Relaxed crystal structures

TmNiSb (F-43m), relaxed in PBE:
{"group": "F-43m", "cell": {"a": 6.296}, "sites": [["Tm", "4a", 0, 0, 0], ["Ni", "4c", 0.25, 0.25, 0.25], ["Sb", "4b", 0.5, 0.5, 0.5]]}

TbPtSb (F-43m), relaxed in PBE:
{"group": "F-43m", "cell": {"a": 6.634}, "sites": [["Tb", "4a", 0, 0, 0], ["Pt", "4c", 0.25, 0.25, 0.25], ["Sb", "4b", 0.5, 0.5, 0.5]]}

TmPdSb (F-43m), relaxed in PBE:
{"group": "F-43m", "cell": {"a": 6.545}, "sites": [["Tm", "4a", 0, 0, 0], ["Pd", "4c", 0.25, 0.25, 0.25], ["Sb", "4b", 0.5, 0.5, 0.5]]}

NdPtSb (P63mc), relaxed in PBE:
{"group": "P6_3mc", "cell": {"a": 4.584, "c": 8.097}, "sites": [["Nd", "2a", 0, 0, 0], ["Pt", "2b", "1/3", "2/3", 0.2959], ["Sb", "2b", "1/3", "2/3", 0.7382]]}
